Relaxed structures: Pm-3m YMg(100) on Fm-3m Ir(100)

1 cell of YMg(100) on 2 of Ir(100), with [001] along [001]; the film is strained by +0.8% and +0.8% in the plane and −0.8% along its normal. The learned potential PET-MAD placed the film on the substrate, for up to three pairs of terminations. DFT then relaxed up to 6 Å on each side of the interface, with the rest of the substrate held and the rest of the film rigid, and the same atoms of each slab alone.

The interface (14 Ir, 4 Mg and 4 Y atoms), relaxed in r2SCAN+rVV10:
22
Lattice="2.71 2.71 0 -2.71 2.71 0 0 0 40.32" pbc="T T F"
Ir -2.705 2.704 6.713
Ir 0.005 2.704 6.713
Ir -1.352 4.062 8.537
Ir 1.358 4.062 8.537
Ir -2.709 2.709 10.465
Ir 0.001 2.709 10.465
Ir -1.355 1.355 12.396
Ir 1.355 1.355 12.396
Ir 0 0.001 14.308
Ir 0 2.711 14.308
Ir -1.356 1.357 16.208
Ir 1.355 1.357 16.271
Ir -0.001 0.003 18.103
Ir 0 2.713 18.103
Y -1.356 1.364 20.241
Mg 1.353 1.368 22.409
Y -1.358 1.37 24.185
Mg 1.352 1.371 26.038
Y -1.358 1.371 27.923
Mg 1.354 1.371 29.776
Y -1.357 1.369 31.671
Mg 1.355 1.369 33.591

The strained slab of Pm-3m YMg(100) alone (4 Mg and 4 Y atoms), relaxed in r2SCAN+rVV10:
8
Lattice="2.71 2.71 0 -2.71 2.71 0 0 0 26.88" pbc="T T F"
Y -1.36 1.384 6.886
Mg 1.351 1.386 8.696
Y -1.362 1.385 10.566
Mg 1.349 1.384 12.44
Y -1.361 1.384 14.325
Mg 1.351 1.385 16.178
Y -1.36 1.383 18.073
Mg 1.353 1.382 19.993

The interface (14 Ir, 4 Mg and 4 Y atoms), relaxed in r2SCAN+rVV10:
22
Lattice="2.71 2.71 0 -2.71 2.71 0 0 0 40.32" pbc="T T F"
Ir -2.705 2.704 7.419
Ir 0.005 2.704 7.419
Ir -1.352 4.062 9.244
Ir 1.358 4.062 9.244
Ir -2.709 2.709 11.172
Ir 0.001 2.709 11.172
Ir -1.355 1.355 13.103
Ir 1.355 1.355 13.103
Ir 0 0 15.014
Ir 0 2.71 15.014
Ir -1.355 1.355 16.937
Ir 1.355 1.355 16.959
Ir 0 0 18.807
Ir 0 2.71 18.807
Mg -1.355 1.355 20.524
Y 1.355 1.355 21.554
Mg -1.354 1.356 23.576
Y 1.356 1.356 25.517
Mg -1.354 1.356 27.402
Y 1.355 1.356 29.278
Mg -1.352 1.358 31.155
Y -1.352 4.065 32.959

The strained slab of Pm-3m YMg(100) alone (4 Mg and 4 Y atoms), relaxed in r2SCAN+rVV10:
8
Lattice="2.71 2.71 0 -2.71 2.71 0 0 0 26.88" pbc="T T F"
Mg -1.349 1.363 6.814
Y 1.361 1.363 8.788
Mg -1.35 1.363 10.692
Y 1.36 1.364 12.549
Mg -1.351 1.364 14.435
Y 1.359 1.364 16.311
Mg -1.348 1.365 18.188
Y 1.361 1.363 19.992
